Relaxed point defects in LiTl3Ag2Mg2Hg2S10 (C222)

Each is one defect in a periodic cell, named by the atoms that it adds and removes. Nearby atoms may have rearranged, and its site needn't be the most stable one. Unless it was free, the lattice is the bulk crystal's, which may come from another functional.

One Ag vacancy (Ag7Hg8Li4Mg8S40Tl12), relaxed in r2SCAN:
79
Lattice="0 0 11.6978 0 -11.6734 -5.8489 14.4856 2.9183 17.5467" pbc="T T T"
Tl 0.026 -8.754 -2.924
S 1.439 -7.248 -1.418
Ag 2.922 -8.739 -0.002
Li 0.006 -5.833 -0.001
S 1.423 -10.238 1.388
S 4.371 -7.231 1.438
S 1.415 -4.404 1.413
Tl 0.028 -8.756 2.925
Hg 5.811 -8.756 2.924
Tl 2.918 -5.773 2.985
Tl 0.07 -2.878 2.986
S 4.371 -10.278 4.411
S 1.424 -7.273 4.46
S 7.231 -7.289 4.505
S 1.517 -1.535 4.545
S 4.28 -4.347 4.552
Mg 8.685 -8.746 5.848
Mg 5.772 -5.808 5.826
Li 0.044 -0.037 5.812
Ag 2.922 -8.771 5.854
Li 0.047 -5.799 5.884
S 4.283 -1.488 7.146
S 7.237 -10.209 7.187
S 7.232 -4.366 7.19
S 1.519 -4.301 7.152
S 1.439 -10.261 7.268
S 4.385 -7.249 7.265
Tl 2.848 -5.768 8.708
Tl 0.069 -2.959 8.71
Hg 5.729 -2.842 8.687
Tl 2.918 -0.064 8.713
Hg 5.803 -8.754 8.774
Tl 11.615 -8.765 8.771
Hg 8.612 -5.821 8.768
S 4.384 -10.26 10.283
S 4.389 -4.415 10.258
S 10.093 -4.334 10.279
S 7.21 -1.478 10.342
S 1.416 -1.434 10.284
S 7.24 -7.302 10.361
Mg 8.69 -8.765 11.698
Mg 5.786 -5.831 11.692
Ag 11.568 -5.83 11.703
Ag 2.918 -2.919 11.699
Mg 8.666 -2.918 11.697
Li 0.01 -0.003 11.696
Mg 5.785 -0.006 11.702
S 10.098 -7.338 13.123
S 7.209 -4.358 13.053
S 13.083 -4.349 13.092
S 10.091 -1.498 13.114
S 4.388 -1.422 13.138
Tl 11.617 -8.762 14.619
Hg 8.617 -5.824 14.607
Tl 11.613 -2.91 14.619
Hg 8.61 -0.013 14.63
Hg 5.727 -2.995 14.709
Tl 2.849 -0.068 14.689
S 10.103 -4.339 16.117
S 13.088 -1.469 16.127
S 10.101 1.489 16.121
S 13.081 -7.323 16.15
S 7.232 -1.471 16.206
Ag 11.567 -5.845 17.546
Mg 8.691 -2.918 17.547
Ag 11.589 0 17.547
Mg 5.773 -0.027 17.57
S 13.068 -4.359 18.946
S 7.234 1.454 18.89
S 10.095 -7.334 18.979
S 10.106 -1.495 18.971
S 13.09 1.469 18.962
Tl 11.617 -2.911 20.481
Hg 8.622 -0.015 20.483
S 13.069 -7.315 21.999
S 13.08 -1.482 22.005
S 10.094 1.5 21.972
Ag 11.575 0.002 23.396
S 13.079 1.485 24.788
